Relaxed structures from a DFT study of TiSi2 (Fddd); C54 structure, axes b < a < c, in shear on (001) along [100]

They can include metastable forms, forms that only their symmetry keeps from distorting, and reference structures, such as a clean host or a free molecule. Many lattices were held, and may come from another functional.

The crystal (TiSi2), relaxed in r2SCAN with its shear strain held at 1.4% and its other strains free:
{"group": "C2/c", "cell": {"a": 8.235, "b": 4.781, "c": 5.881, "beta": 133.63}, "sites": [["Si", "8f", 0.1628, 0.376, 0.2505], ["Ti", "4e", 0, 0.1239, 0.75]]}

The crystal (TiSi2), relaxed in r2SCAN with its shear strain held at 3.5% and its other strains free:
{"group": "C2/c", "cell": {"a": 8.235, "b": 4.781, "c": 5.82, "beta": 132.99}, "sites": [["Si", "8f", 0.1631, 0.3775, 0.251], ["Ti", "4e", 0, 0.1222, 0.75]]}

The crystal (TiSi2), relaxed in r2SCAN with its shear strain held at 7% and its other strains free:
{"group": "C2/c", "cell": {"a": 8.235, "b": 4.779, "c": 5.72, "beta": 131.89}, "sites": [["Si", "8f", 0.1635, 0.3801, 0.2521], ["Ti", "4e", 0, 0.1195, 0.75]]}

The crystal (TiSi2), relaxed in r2SCAN with its shear strain held at 10.5% and its other strains free:
{"group": "C2/c", "cell": {"a": 8.23, "b": 4.777, "c": 5.624, "beta": 130.71}, "sites": [["Si", "8f", 0.1638, 0.3826, 0.2532], ["Ti", "4e", 0, 0.1169, 0.75]]}

The crystal (TiSi2), relaxed in r2SCAN with its shear strain held at 14% and its other strains free:
{"group": "C2/c", "cell": {"a": 8.215, "b": 4.771, "c": 5.532, "beta": 129.4}, "sites": [["Si", "8f", 0.1643, 0.3846, 0.255], ["Ti", "4e", 0, 0.1146, 0.75]]}

The crystal (TiSi2), relaxed in r2SCAN with its shear strain held at 17.5% and its other strains free:
{"group": "C2/c", "cell": {"a": 8.192, "b": 4.761, "c": 5.449, "beta": 127.95}, "sites": [["Si", "8f", 0.165, 0.3863, 0.2577], ["Ti", "4e", 0, 0.1132, 0.75]]}

The crystal (TiSi2), relaxed in r2SCAN with its shear strain held at 21% and its other strains free:
{"group": "C2/c", "cell": {"a": 8.16, "b": 4.747, "c": 5.376, "beta": 126.34}, "sites": [["Si", "8f", 0.1664, 0.3874, 0.2612], ["Ti", "4e", 0, 0.1133, 0.75]]}

The crystal (TiSi2), relaxed in r2SCAN with its shear strain held at 28% and its other strains free:
{"group": "C2/c", "cell": {"a": 8.128, "b": 4.712, "c": 5.265, "beta": 123.06}, "sites": [["Si", "8f", 0.172, 0.3896, 0.269], ["Ti", "4e", 0, 0.1192, 0.75]]}

The crystal (TiSi2), relaxed in r2SCAN with its shear strain held at 26.25% and its other strains free:
{"group": "C2/c", "cell": {"a": 8.122, "b": 4.723, "c": 5.29, "beta": 123.81}, "sites": [["Si", "8f", 0.1702, 0.3888, 0.267], ["Ti", "4e", 0, 0.1173, 0.75]]}

The crystal (TiSi2), relaxed in r2SCAN with its shear strain held at 24.5% and its other strains free:
{"group": "C2/c", "cell": {"a": 8.131, "b": 4.731, "c": 5.317, "beta": 124.65}, "sites": [["Si", "8f", 0.1687, 0.3881, 0.265], ["Ti", "4e", 0, 0.1155, 0.75]]}

The crystal (TiSi2), relaxed in PBEsol with its shear strain held at 1.4% and its other strains free:
{"group": "C2/c", "cell": {"a": 8.185, "b": 4.764, "c": 5.859, "beta": 133.5}, "sites": [["Si", "8f", 0.164, 0.3761, 0.2504], ["Ti", "4e", 0, 0.1238, 0.75]]}

The crystal (TiSi2), relaxed in PBEsol with its shear strain held at 3.5% and its other strains free:
{"group": "C2/c", "cell": {"a": 8.186, "b": 4.763, "c": 5.798, "beta": 132.86}, "sites": [["Si", "8f", 0.1643, 0.3778, 0.2509], ["Ti", "4e", 0, 0.1222, 0.75]]}

The crystal (TiSi2), relaxed in PBEsol with its shear strain held at 7% and its other strains free:
{"group": "C2/c", "cell": {"a": 8.187, "b": 4.762, "c": 5.699, "beta": 131.76}, "sites": [["Si", "8f", 0.1646, 0.3805, 0.2518], ["Ti", "4e", 0, 0.1194, 0.75]]}

The crystal (TiSi2), relaxed in PBEsol with its shear strain held at 10.5% and its other strains free:
{"group": "C2/c", "cell": {"a": 8.184, "b": 4.76, "c": 5.603, "beta": 130.59}, "sites": [["Si", "8f", 0.1649, 0.3832, 0.2529], ["Ti", "4e", 0, 0.1168, 0.75]]}

The crystal (TiSi2), relaxed in PBEsol with its shear strain held at 14% and its other strains free:
{"group": "C2/c", "cell": {"a": 8.174, "b": 4.756, "c": 5.512, "beta": 129.32}, "sites": [["Si", "8f", 0.1653, 0.3855, 0.2544], ["Ti", "4e", 0, 0.1143, 0.75]]}

The crystal (TiSi2), relaxed in PBEsol with its shear strain held at 17.5% and its other strains free:
{"group": "C2/c", "cell": {"a": 8.154, "b": 4.746, "c": 5.429, "beta": 127.87}, "sites": [["Si", "8f", 0.166, 0.3874, 0.2569], ["Ti", "4e", 0, 0.1128, 0.75]]}

The crystal (TiSi2), relaxed in PBEsol with its shear strain held at 21% and its other strains free:
{"group": "C2/c", "cell": {"a": 8.128, "b": 4.733, "c": 5.357, "beta": 126.3}, "sites": [["Si", "8f", 0.1671, 0.3889, 0.2601], ["Ti", "4e", 0, 0.1127, 0.75]]}

The crystal (TiSi2), relaxed in PBEsol with its shear strain held at 28% and its other strains free:
{"group": "C2/c", "cell": {"a": 8.102, "b": 4.705, "c": 5.237, "beta": 123.11}, "sites": [["Si", "8f", 0.1718, 0.392, 0.2667], ["Ti", "4e", 0, 0.1172, 0.75]]}

The crystal (TiSi2), relaxed in PBEsol with its shear strain held at 26.25% and its other strains free:
{"group": "C2/c", "cell": {"a": 8.097, "b": 4.713, "c": 5.265, "beta": 123.86}, "sites": [["Si", "8f", 0.1704, 0.391, 0.265], ["Ti", "4e", 0, 0.1158, 0.75]]}

The crystal (TiSi2), relaxed in PBEsol with its shear strain held at 24.5% and its other strains free:
{"group": "C2/c", "cell": {"a": 8.103, "b": 4.719, "c": 5.294, "beta": 124.66}, "sites": [["Si", "8f", 0.1691, 0.3902, 0.2633], ["Ti", "4e", 0, 0.1145, 0.75]]}

The crystal (TiSi2), relaxed in RPBE with its shear strain held at 1.4% and its other strains free:
{"group": "C2/c", "cell": {"a": 8.319, "b": 4.833, "c": 5.941, "beta": 133.62}, "sites": [["Si", "8f", 0.1628, 0.376, 0.2504], ["Ti", "4e", 0, 0.1238, 0.75]]}

The crystal (TiSi2), relaxed in RPBE with its shear strain held at 3.5% and its other strains free:
{"group": "C2/c", "cell": {"a": 8.319, "b": 4.833, "c": 5.88, "beta": 132.99}, "sites": [["Si", "8f", 0.1631, 0.3776, 0.251], ["Ti", "4e", 0, 0.1221, 0.75]]}

The crystal (TiSi2), relaxed in RPBE with its shear strain held at 7% and its other strains free:
{"group": "C2/c", "cell": {"a": 8.319, "b": 4.832, "c": 5.779, "beta": 131.88}, "sites": [["Si", "8f", 0.1636, 0.3801, 0.252], ["Ti", "4e", 0, 0.1194, 0.75]]}

The crystal (TiSi2), relaxed in RPBE with its shear strain held at 10.5% and its other strains free:
{"group": "C2/c", "cell": {"a": 8.317, "b": 4.83, "c": 5.682, "beta": 130.72}, "sites": [["Si", "8f", 0.1639, 0.3826, 0.2531], ["Ti", "4e", 0, 0.1168, 0.75]]}

The crystal (TiSi2), relaxed in RPBE with its shear strain held at 14% and its other strains free:
{"group": "C2/c", "cell": {"a": 8.306, "b": 4.825, "c": 5.591, "beta": 129.43}, "sites": [["Si", "8f", 0.1644, 0.3846, 0.2549], ["Ti", "4e", 0, 0.1144, 0.75]]}

The crystal (TiSi2), relaxed in RPBE with its shear strain held at 17.5% and its other strains free:
{"group": "C2/c", "cell": {"a": 8.284, "b": 4.814, "c": 5.509, "beta": 127.97}, "sites": [["Si", "8f", 0.1653, 0.3862, 0.2578], ["Ti", "4e", 0, 0.1131, 0.75]]}

The crystal (TiSi2), relaxed in RPBE with its shear strain held at 21% and its other strains free:
{"group": "C2/c", "cell": {"a": 8.255, "b": 4.798, "c": 5.44, "beta": 126.35}, "sites": [["Si", "8f", 0.1667, 0.3874, 0.2615], ["Ti", "4e", 0, 0.1136, 0.75]]}

The crystal (TiSi2), relaxed in RPBE with its shear strain held at 28% and its other strains free:
{"group": "C2/c", "cell": {"a": 8.24, "b": 4.761, "c": 5.331, "beta": 123.16}, "sites": [["Si", "8f", 0.1727, 0.3897, 0.2691], ["Ti", "4e", 0, 0.1192, 0.75]]}

The crystal (TiSi2), relaxed in RPBE with its shear strain held at 26.25% and its other strains free:
{"group": "C2/c", "cell": {"a": 8.229, "b": 4.773, "c": 5.355, "beta": 123.89}, "sites": [["Si", "8f", 0.1708, 0.3887, 0.2671], ["Ti", "4e", 0, 0.1174, 0.75]]}

The crystal (TiSi2), relaxed in RPBE with its shear strain held at 24.5% and its other strains free:
{"group": "C2/c", "cell": {"a": 8.232, "b": 4.782, "c": 5.381, "beta": 124.69}, "sites": [["Si", "8f", 0.1693, 0.3881, 0.2653], ["Ti", "4e", 0, 0.1159, 0.75]]}
